Relaxed structures: I41/amd GdVO4(110) on Pm-3m CsBr(110)

4 cells of GdVO4(110) on 5 of CsBr(110), with [1-1-1] along [1-10]; the film is strained by +4.0% and −3.0% in the plane and −1.5% along its normal. The learned potential PET-MAD placed the film on the substrate, for up to three pairs of terminations. DFT then relaxed up to 6 Å on each side of the interface, with the rest of the substrate held and the rest of the film rigid, and the same atoms of each slab alone.

The interface (30 Br, 30 Cs, 32 Gd, 128 O and 32 V atoms), relaxed in r2SCAN+rVV10:
252
Lattice="0 6.04 0 -21.3545 0 0 0 0 50.4" pbc="T T F"
Cs -17.083 3.019 6.677
Cs -12.812 3.019 6.677
Cs -8.541 3.019 6.677
Cs -4.271 3.019 6.677
Cs 0 3.019 6.677
Br -19.22 6.035 6.664
Br -14.949 6.035 6.664
Br -10.678 6.035 6.664
Br -6.407 6.035 6.664
Br -2.136 6.035 6.664
Cs -21.344 0.009 9.688
Cs -17.073 0.009 9.688
Cs -12.802 0.009 9.688
Cs -8.531 0.009 9.688
Cs -4.26 0.009 9.688
Br -19.228 3.018 9.681
Br -14.957 3.018 9.681
Br -10.686 3.018 9.681
Br -6.415 3.018 9.681
Br -2.144 3.018 9.681
Br -19.219 0 12.717
Br -14.948 0 12.717
Br -10.677 0 12.717
Br -6.406 0 12.717
Br -2.135 0 12.717
Cs -17.084 3.02 12.717
Cs -12.813 3.02 12.717
Cs -8.542 3.02 12.717
Cs -4.271 3.02 12.717
Cs 0 3.02 12.717
Cs -17.084 0 15.737
Cs -12.813 0 15.737
Cs -8.542 0 15.737
Cs -4.271 0 15.737
Cs 0 0 15.737
Br -19.219 3.02 15.737
Br -14.948 3.02 15.737
Br -10.677 3.02 15.737
Br -6.406 3.02 15.737
Br -2.135 3.02 15.737
Br -10.659 0.041 18.682
Cs -12.787 3.02 18.701
Cs -4.242 3.016 18.75
Cs -8.53 3.074 18.74
Br -19.187 6.02 18.718
Br -2.148 6.006 18.687
Cs -21.346 2.994 18.758
Cs -17.118 2.979 18.798
Br -6.394 0.031 18.856
Br -14.947 6.007 18.864
Br -10.672 3.131 21.532
Br -2.196 2.89 21.609
Cs -12.747 0.023 21.716
Br -19.172 3.036 21.688
Cs -0.006 5.992 21.659
Cs -8.513 0.166 21.818
Cs -4.178 6.016 21.835
Cs -17.114 5.883 21.93
Br -6.357 3.229 22.434
Br -15.126 2.614 22.641
O -9.749 1.295 24.359
O -20.504 1.377 24.368
O -12.386 4.745 24.357
O -1.642 4.74 24.351
O -17.64 1.211 24.5
O -6.942 1.08 24.633
O -4.476 4.874 24.559
O -15.236 4.975 24.643
V -19.082 1.485 25.305
V -3.026 4.577 25.335
V -8.384 1.439 25.378
Gd -16.356 2.978 25.381
Gd -5.74 3.047 25.375
V -13.77 4.635 25.358
Gd -0.38 0.018 25.677
Gd -11.068 6.038 25.669
O -18.685 2.99 26.09
O -8.003 2.994 26.088
O -3.412 3.038 26.069
O -14.118 3.108 26.133
O -19.476 0.223 26.429
O -8.85 0.239 26.531
O -13.286 5.844 26.498
O -2.618 5.807 26.485
O -15.957 1.366 26.964
O -5.292 1.395 26.982
O -11.55 1.725 26.988
O -0.871 1.719 27.012
O -21.24 4.335 26.995
O -10.565 4.328 26.991
O -16.816 4.647 26.997
O -6.148 4.674 26.97
V -5.718 0.012 27.894
Gd -13.764 1.562 27.882
Gd -3.085 1.551 27.874
Gd -19.025 4.505 27.865
Gd -8.351 4.497 27.881
V -16.392 6.034 27.897
V -11.056 3.024 27.957
V -0.379 3.033 27.965
O -17.781 0.265 28.838
O -9.648 2.713 28.85
O -4.335 5.792 28.845
O -7.097 0.262 28.852
O -20.328 2.728 28.86
O -12.456 3.334 28.86
O -1.787 3.341 28.855
O -15.014 5.793 28.859
O -12.452 0.313 29.456
O -1.777 0.313 29.46
O -14.995 2.758 29.456
O -4.317 2.756 29.455
O -17.796 3.301 29.457
O -7.117 3.299 29.456
O -20.339 5.748 29.45
O -9.658 5.739 29.462
V -11.056 0.008 30.388
V -0.379 0.008 30.388
Gd -19.064 1.518 30.395
Gd -8.387 1.518 30.395
V -16.395 3.028 30.388
V -5.718 3.028 30.388
Gd -13.726 4.537 30.395
Gd -3.049 4.537 30.395
O -21.263 1.341 31.336
O -10.585 1.341 31.336
O -16.865 1.695 31.335
O -6.188 1.695 31.335
O -15.924 4.361 31.336
O -5.247 4.361 31.336
O -11.527 4.715 31.335
O -0.849 4.715 31.335
O -14.197 0.186 31.95
O -3.519 0.186 31.95
O -13.255 2.852 31.954
O -2.578 2.852 31.954
O -19.535 3.206 31.95
O -8.858 3.206 31.95
O -18.594 5.872 31.954
O -7.917 5.872 31.954
Gd -16.394 0.009 32.893
Gd -5.717 0.009 32.893
V -13.725 1.517 32.899
V -3.048 1.517 32.899
Gd -11.055 3.029 32.893
Gd -0.378 3.029 32.893
V -19.064 4.537 32.899
V -8.387 4.537 32.899
O -12.32 1.227 33.825
O -1.643 1.227 33.825
O -15.13 1.807 33.827
O -4.453 1.807 33.827
O -17.659 4.247 33.825
O -6.981 4.247 33.825
O -20.469 4.827 33.827
O -9.791 4.827 33.827
O -17.659 1.229 34.45
O -6.982 1.229 34.45
O -20.47 1.806 34.45
O -9.792 1.806 34.45
O -12.32 4.249 34.45
O -1.643 4.249 34.45
O -15.131 4.826 34.45
O -4.454 4.826 34.45
Gd -11.056 0.007 35.383
Gd -0.379 0.007 35.383
V -19.064 1.518 35.377
V -8.387 1.518 35.377
Gd -16.395 3.028 35.383
Gd -5.718 3.028 35.383
V -13.726 4.538 35.377
V -3.048 4.538 35.377
O -19.534 0.185 36.323
O -8.857 0.185 36.323
O -18.593 2.851 36.325
O -7.916 2.851 36.325
O -14.196 3.205 36.323
O -3.518 3.205 36.323
O -13.255 5.871 36.325
O -2.578 5.871 36.325
O -15.924 1.342 36.942
O -5.247 1.342 36.942
O -11.527 1.696 36.939
O -0.85 1.696 36.939
O -21.263 4.362 36.942
O -10.586 4.362 36.942
O -16.866 4.716 36.939
O -6.189 4.716 36.939
V -16.395 0.007 37.887
V -5.717 0.007 37.887
Gd -13.725 1.519 37.881
Gd -3.047 1.519 37.881
V -11.056 3.027 37.887
V -0.379 3.027 37.887
Gd -19.063 4.539 37.881
Gd -8.386 4.539 37.881
O -17.799 0.275 38.82
O -7.122 0.275 38.82
O -20.327 2.757 38.815
O -9.649 2.757 38.815
O -12.46 3.295 38.82
O -1.783 3.295 38.82
O -14.988 5.777 38.815
O -4.311 5.777 38.815
O -12.458 0.273 39.374
O -1.781 0.273 39.374
O -14.991 2.759 39.376
O -4.314 2.759 39.376
O -17.797 3.293 39.374
O -7.12 3.293 39.374
O -20.33 5.779 39.376
O -9.653 5.779 39.376
V -11.056 0.009 40.289
V -0.378 0.009 40.289
V -16.394 3.029 40.289
V -5.717 3.029 40.289
Gd -19.064 1.518 40.365
Gd -8.387 1.518 40.365
Gd -13.725 4.538 40.365
Gd -3.048 4.538 40.365
O -21.286 1.365 41.216
O -10.609 1.365 41.216
O -16.843 1.677 41.221
O -6.166 1.677 41.221
O -15.948 4.385 41.216
O -5.27 4.385 41.216
O -11.504 4.697 41.221
O -0.827 4.697 41.221
O -14.105 0.113 41.945
O -3.428 0.113 41.945
O -13.345 2.93 41.947
O -2.668 2.93 41.947
O -19.444 3.133 41.945
O -8.767 3.133 41.945
O -18.684 5.95 41.947
O -8.007 5.95 41.947
Gd -16.392 0.009 42.634
Gd -5.714 0.009 42.634
Gd -11.053 3.029 42.634
Gd -0.376 3.029 42.634
V -13.725 1.52 42.913
V -3.048 1.52 42.913
V -19.064 4.54 42.913
V -8.387 4.54 42.913
O -12.273 1.483 43.773
O -1.596 1.483 43.773
O -15.177 1.554 43.777
O -4.499 1.554 43.777
O -17.611 4.503 43.773
O -6.934 4.503 43.773
O -20.515 4.574 43.777
O -9.838 4.574 43.777

The strained slab of I41/amd GdVO4(110) alone (32 Gd, 128 O and 32 V atoms), relaxed in r2SCAN+rVV10:
192
Lattice="0 6.04 0 -21.3545 0 0 0 0 33.6" pbc="T T F"
O -17.615 1.457 7.082
O -6.937 1.457 7.082
O -20.495 1.567 7.081
O -9.818 1.566 7.08
O -12.276 4.477 7.082
O -1.599 4.477 7.082
O -15.156 4.587 7.08
O -4.479 4.587 7.08
V -19.055 1.513 7.958
V -8.378 1.513 7.958
V -13.716 4.533 7.958
V -3.039 4.533 7.958
Gd -11.047 0.003 8.204
Gd -0.37 0.003 8.204
Gd -16.386 3.023 8.204
Gd -5.709 3.023 8.204
O -19.431 0.111 8.925
O -8.754 0.111 8.926
O -18.68 2.916 8.924
O -8.003 2.916 8.924
O -14.092 3.131 8.926
O -3.415 3.131 8.926
O -13.341 5.936 8.924
O -2.664 5.936 8.924
O -15.941 1.357 9.669
O -5.264 1.357 9.669
O -11.492 1.669 9.668
O -0.815 1.669 9.668
O -21.28 4.377 9.669
O -10.603 4.377 9.669
O -16.83 4.689 9.668
O -6.153 4.689 9.668
Gd -13.716 1.513 10.54
Gd -3.039 1.513 10.54
Gd -19.055 4.533 10.54
Gd -8.378 4.533 10.54
V -16.386 0.003 10.601
V -5.709 0.003 10.601
V -11.047 3.023 10.601
V -0.37 3.023 10.601
O -17.782 0.278 11.524
O -7.104 0.278 11.524
O -20.328 2.747 11.523
O -9.651 2.747 11.523
O -12.443 3.298 11.524
O -1.766 3.298 11.524
O -14.989 5.767 11.523
O -4.312 5.767 11.523
O -12.444 0.285 12.116
O -1.767 0.285 12.116
O -14.988 2.741 12.116
O -4.311 2.74 12.116
O -17.783 3.305 12.116
O -7.106 3.305 12.116
O -20.326 5.761 12.116
O -9.649 5.761 12.116
V -11.047 0.003 13.051
V -0.37 0.003 13.051
Gd -19.055 1.512 13.057
Gd -8.378 1.512 13.057
V -16.386 3.023 13.051
V -5.708 3.023 13.051
Gd -13.716 4.532 13.057
Gd -3.039 4.532 13.057
O -21.253 1.336 13.998
O -10.576 1.336 13.998
O -16.856 1.69 13.997
O -6.179 1.69 13.997
O -15.915 4.356 13.998
O -5.238 4.356 13.998
O -11.517 4.71 13.997
O -0.84 4.71 13.997
O -14.188 0.181 14.612
O -3.51 0.181 14.612
O -13.246 2.847 14.616
O -2.568 2.847 14.616
O -19.526 3.201 14.612
O -8.849 3.201 14.612
O -18.584 5.867 14.616
O -7.907 5.867 14.616
Gd -16.384 0.004 15.555
Gd -5.707 0.004 15.555
V -13.716 1.512 15.561
V -3.039 1.512 15.561
Gd -11.046 3.024 15.555
Gd -0.369 3.024 15.555
V -19.055 4.532 15.561
V -8.377 4.532 15.561
O -12.311 1.222 16.487
O -1.633 1.222 16.487
O -15.121 1.802 16.489
O -4.443 1.802 16.489
O -17.649 4.242 16.487
O -6.972 4.242 16.487
O -20.459 4.822 16.489
O -9.782 4.822 16.489
O -17.65 1.224 17.112
O -6.972 1.224 17.112
O -20.46 1.801 17.112
O -9.783 1.801 17.112
O -12.311 4.244 17.112
O -1.634 4.244 17.112
O -15.121 4.821 17.112
O -4.444 4.821 17.112
Gd -11.047 0.002 18.045
Gd -0.37 0.002 18.045
V -19.055 1.513 18.039
V -8.378 1.513 18.039
Gd -16.386 3.022 18.045
Gd -5.709 3.022 18.045
V -13.716 4.533 18.039
V -3.039 4.533 18.039
O -19.525 0.18 18.985
O -8.848 0.18 18.985
O -18.584 2.846 18.987
O -7.907 2.846 18.987
O -14.187 3.2 18.985
O -3.509 3.2 18.985
O -13.246 5.866 18.987
O -2.568 5.866 18.987
O -15.915 1.337 19.604
O -5.238 1.337 19.604
O -11.518 1.691 19.601
O -0.841 1.691 19.601
O -21.254 4.357 19.604
O -10.576 4.357 19.604
O -16.857 4.711 19.601
O -6.179 4.711 19.601
V -16.385 0.002 20.549
V -5.708 0.002 20.549
Gd -13.715 1.514 20.543
Gd -3.038 1.514 20.543
V -11.047 3.022 20.549
V -0.369 3.022 20.549
Gd -19.054 4.534 20.543
Gd -8.377 4.534 20.543
O -17.79 0.27 21.482
O -7.113 0.27 21.482
O -20.317 2.752 21.477
O -9.64 2.752 21.477
O -12.451 3.289 21.482
O -1.774 3.289 21.482
O -14.979 5.772 21.477
O -4.301 5.772 21.477
O -12.449 0.268 22.036
O -1.772 0.268 22.036
O -14.982 2.754 22.038
O -4.305 2.754 22.038
O -17.788 3.288 22.036
O -7.111 3.288 22.036
O -20.321 5.774 22.038
O -9.643 5.774 22.038
V -11.046 0.003 22.951
V -0.369 0.003 22.951
Gd -19.055 1.513 23.028
Gd -8.377 1.513 23.028
V -16.385 3.023 22.951
V -5.708 3.023 22.951
Gd -13.716 4.533 23.028
Gd -3.039 4.533 23.028
O -21.277 1.359 23.878
O -10.6 1.359 23.878
O -16.834 1.671 23.883
O -6.156 1.671 23.883
O -15.938 4.38 23.878
O -5.261 4.38 23.878
O -11.495 4.691 23.883
O -0.818 4.691 23.883
O -14.096 0.108 24.607
O -3.419 0.108 24.607
O -13.336 2.925 24.609
O -2.659 2.925 24.609
O -19.435 3.128 24.607
O -8.757 3.128 24.607
O -18.674 5.945 24.609
O -7.997 5.945 24.609
Gd -16.382 0.004 25.296
Gd -5.705 0.004 25.296
Gd -11.044 3.024 25.296
Gd -0.366 3.024 25.296
V -13.716 1.515 25.575
V -3.039 1.515 25.575
V -19.055 4.535 25.575
V -8.377 4.535 25.575
O -15.167 1.548 26.439
O -12.264 1.478 26.435
O -4.49 1.548 26.439
O -1.586 1.478 26.435
O -17.602 4.498 26.435
O -6.925 4.498 26.435
O -20.506 4.568 26.439
O -9.829 4.568 26.439
